Relaxed point defects in CrVS3 (P21/m)

Each is one defect in a periodic cell, named by the atoms that it adds and removes. Nearby atoms may have rearranged, and its site needn't be the most stable one. Unless it was free, the lattice is the bulk crystal's, which may come from another functional.

One V vacancy (Cr16S48V15, net moment 5 μB), relaxed in r2SCAN:
79
Lattice="3.9055 -6.9486 8.2593 3.9055 6.9486 8.2593 -0.4122 0 24.8241" pbc="T T T"
S 1.387 -0.933 5.43
S 2.327 0.869 8.235
S 2.362 -2.54 8.313
S 2.362 4.277 8.313
V 1.338 -0.708 9.451
V 1.338 2.445 9.451
S 3.258 -4.354 11.087
S 3.254 -0.852 11.068
S 0.331 0.869 11.081
S 3.254 2.589 11.068
Cr 4.304 -2.607 12.29
Cr 4.298 0.869 12.304
Cr 4.304 4.344 12.29
Cr 4.262 -6.08 12.406
Cr 1.385 -0.881 12.527
Cr 1.385 2.618 12.527
S 5.293 -4.278 13.689
S 2.406 -2.624 13.748
S 5.317 -0.869 13.711
S 5.317 2.606 13.711
S 2.406 4.361 13.748
S 2.406 0.869 13.75
V 4.423 0.869 15.342
V 4.311 -2.772 15.439
V 4.311 4.51 15.439
S 3.286 -4.319 16.518
S 3.298 -0.886 16.475
S 3.298 2.623 16.475
S 3.286 6.056 16.518
S 0.238 0.869 16.556
S 6.307 0.869 16.588
V 5.189 -0.911 17.719
V 5.189 2.649 17.719
S 1.102 -0.868 19.333
S 7.164 -0.858 19.346
S 4.236 0.869 19.316
S 4.257 -2.619 19.364
S 4.257 4.356 19.364
Cr 2.122 -2.602 20.577
Cr 2.121 0.869 20.572
Cr 5.267 -0.836 20.774
Cr 5.267 2.574 20.774
S 3.138 -4.345 21.979
S 3.133 -0.863 21.985
S 0.23 0.869 22.013
S 6.249 0.869 22.017
S 3.133 2.6 21.985
V 2.192 -2.603 23.639
V 2.193 0.869 23.645
V 2.192 4.34 23.639
S 4.137 -2.597 24.826
S 1.085 -0.869 24.795
S 4.134 0.869 24.836
S 4.137 4.334 24.826
V 3.038 -4.344 25.971
V 3.025 -0.865 25.987
V 3.025 2.602 25.987
S 5.008 -4.344 27.593
S 2.097 -2.619 27.616
S 4.999 -0.87 27.599
S 4.999 2.608 27.599
S 2.097 4.357 27.616
S 2.075 0.869 27.667
Cr 6.027 -2.609 28.836
Cr 5.997 0.869 28.841
Cr 3.111 -4.349 29.035
Cr 3.088 -0.889 29.044
Cr 3.088 2.626 29.044
Cr 3.111 6.086 29.035
S 7.044 -0.867 30.238
S 4.133 -2.615 30.276
S 4.118 0.869 30.275
S 4.133 4.352 30.276
V 6.098 0.869 31.892
S 4.995 -0.867 33.047
S 4.995 2.604 33.047
S 4.99 -4.343 33.054
V 6.943 -0.867 34.23
S 6.001 0.869 35.885
